Relaxed structures: P42/mnm MgF2(101) on R3m InGaZnO4(11-20)

4 cells of MgF2(101) on 2 of InGaZnO4(11-20), with [010] along [2-201]; the film is strained by +2.3% and −4.7% in the plane and +0.8% along its normal. The learned potential PET-MAD placed the film on the substrate, for up to three pairs of terminations. DFT then relaxed up to 6 Å on each side of the interface, with the rest of the substrate held and the rest of the film rigid, and the same atoms of each slab alone.

The strained slab of P42/mnm MgF2(101) alone (128 F and 64 Mg atoms), relaxed in r2SCAN+rVV10:
192
Lattice="-3.822 8.5737 0 -11.4659 0 0 0 0 33.6" pbc="T T F"
F -6.364 1.29 7.145
F -3.712 1.774 7.139
F -1.585 3.434 7.144
F -10.399 3.919 7.139
F -8.275 5.577 7.145
F -5.622 6.062 7.139
F -3.497 7.721 7.145
F -12.311 8.206 7.139
Mg -10.026 0.448 7.907
Mg -2.002 1.739 7.906
Mg -5.249 2.592 7.906
Mg -8.69 3.882 7.906
Mg -11.937 4.735 7.907
Mg -3.913 6.026 7.906
Mg -7.16 6.879 7.906
Mg -10.601 8.169 7.906
F -11.585 1.507 8.559
F -8.942 2.011 8.558
F -6.806 3.652 8.559
F -4.167 4.155 8.559
F -13.495 5.795 8.558
F -10.852 6.298 8.558
F -8.718 7.938 8.558
F -6.077 8.442 8.558
F -7.001 0.303 9.718
F -4.871 1.956 9.719
F -2.224 2.446 9.718
F -11.559 4.1 9.719
F -8.912 4.59 9.718
F -6.782 6.243 9.719
F -4.135 6.733 9.718
F -13.471 8.387 9.72
Mg -5.178 0.163 10.412
Mg -8.538 1.27 10.411
Mg -11.866 2.306 10.412
Mg -3.76 3.414 10.411
Mg -7.089 4.45 10.412
Mg -10.449 5.557 10.411
Mg -13.777 6.593 10.412
Mg -5.671 7.701 10.411
F -3.379 0.051 11.172
F -0.734 0.547 11.17
F -10.068 2.194 11.172
F -7.423 2.691 11.17
F -5.29 4.338 11.172
F -2.645 4.834 11.171
F -11.978 6.481 11.172
F -9.333 6.978 11.171
F -8.161 0.481 12.213
F -5.514 0.972 12.213
F -3.383 2.625 12.213
F -12.202 3.115 12.213
F -10.072 4.768 12.213
F -7.425 5.259 12.213
F -5.294 6.911 12.213
F -14.113 7.403 12.213
Mg -3.705 0.847 12.973
Mg -7.05 1.919 12.972
Mg -10.394 2.99 12.973
Mg -2.273 4.062 12.972
Mg -5.616 5.134 12.973
Mg -8.961 6.205 12.972
Mg -12.305 7.277 12.973
Mg -4.184 8.349 12.972
F -1.923 0.655 13.752
F -10.776 1.235 13.751
F -8.611 2.798 13.752
F -5.999 3.378 13.751
F -3.833 4.941 13.752
F -12.687 5.521 13.751
F -10.522 7.085 13.752
F -7.91 7.665 13.751
F -6.651 1.109 14.742
F -4.039 1.688 14.741
F -1.874 3.253 14.742
F -10.728 3.832 14.741
F -8.562 5.396 14.742
F -5.95 5.975 14.741
F -3.784 7.54 14.742
F -12.639 8.119 14.741
Mg -10.378 0.425 15.519
Mg -2.256 1.497 15.52
Mg -5.601 2.569 15.519
Mg -8.944 3.641 15.52
Mg -12.289 4.712 15.519
Mg -4.167 5.784 15.52
Mg -7.512 6.856 15.519
Mg -10.855 7.928 15.52
F -11.939 1.305 16.299
F -9.327 1.885 16.298
F -7.161 3.448 16.299
F -4.55 4.028 16.298
F -13.85 5.592 16.299
F -11.238 6.172 16.298
F -9.072 7.735 16.299
F -6.461 8.315 16.298
F -7.367 0.195 17.288
F -5.202 1.76 17.289
F -2.59 2.339 17.288
F -11.89 3.903 17.289
F -9.278 4.482 17.288
F -7.113 6.046 17.289
F -4.501 6.625 17.288
F -13.801 8.19 17.289
Mg -5.584 0.004 18.067
Mg -8.929 1.076 18.066
Mg -12.273 2.147 18.067
Mg -4.152 3.219 18.066
Mg -7.495 4.291 18.067
Mg -10.84 5.363 18.066
Mg -14.184 6.434 18.067
Mg -6.062 7.506 18.066
F -1.189 0.392 18.845
F -10.49 1.955 18.846
F -7.878 2.535 18.845
F -5.712 4.099 18.846
F -3.1 4.679 18.845
F -12.4 6.242 18.846
F -9.789 6.822 18.845
F -7.623 8.386 18.846
F -8.53 0.266 19.836
F -5.918 0.846 19.835
F -3.752 2.41 19.836
F -12.606 2.989 19.835
F -10.441 4.553 19.836
F -7.829 5.132 19.835
F -5.663 6.697 19.836
F -14.517 7.276 19.835
Mg -4.135 0.654 20.614
Mg -7.48 1.726 20.613
Mg -10.823 2.798 20.614
Mg -2.702 3.869 20.613
Mg -6.046 4.941 20.614
Mg -9.391 6.013 20.613
Mg -12.734 7.085 20.614
Mg -4.613 8.156 20.613
F -2.352 0.462 21.393
F -11.206 1.042 21.392
F -9.04 2.606 21.393
F -6.428 3.185 21.392
F -4.263 4.749 21.393
F -13.117 5.329 21.392
F -10.951 6.892 21.393
F -8.339 7.472 21.392
F -7.098 0.935 22.407
F -4.468 1.467 22.406
F -2.321 3.078 22.407
F -11.157 3.61 22.406
F -9.009 5.222 22.407
F -6.379 5.754 22.406
F -4.232 7.365 22.407
F -13.068 7.897 22.406
Mg -10.782 0.226 23.172
Mg -2.675 1.329 23.174
Mg -6.005 2.369 23.172
Mg -9.363 3.472 23.174
Mg -12.693 4.512 23.172
Mg -4.586 5.615 23.174
Mg -7.916 6.656 23.172
Mg -11.274 7.759 23.174
F -0.858 1.179 23.876
F -9.684 1.684 23.875
F -7.546 3.322 23.876
F -4.907 3.827 23.875
F -2.769 5.466 23.876
F -11.595 5.971 23.875
F -9.457 7.609 23.876
F -6.817 8.114 23.875
F -5.599 1.622 25.031
F -2.963 2.131 25.032
F -12.287 3.765 25.031
F -9.651 4.275 25.032
F -7.51 5.909 25.031
F -4.874 6.418 25.032
F -14.198 8.052 25.031
F -11.562 8.562 25.032
Mg -9.301 1.044 25.683
Mg -1.08 1.894 25.681
Mg -4.523 3.188 25.683
Mg -7.768 4.037 25.681
Mg -11.212 5.331 25.683
Mg -2.991 6.181 25.681
Mg -6.434 7.475 25.683
Mg -9.679 8.324 25.681
F -1.513 0.207 26.459
F -10.844 1.846 26.466
F -8.201 2.35 26.459
F -6.067 3.99 26.466
F -3.424 4.494 26.459
F -12.755 6.133 26.466
F -10.112 6.637 26.459
F -7.978 8.277 26.466
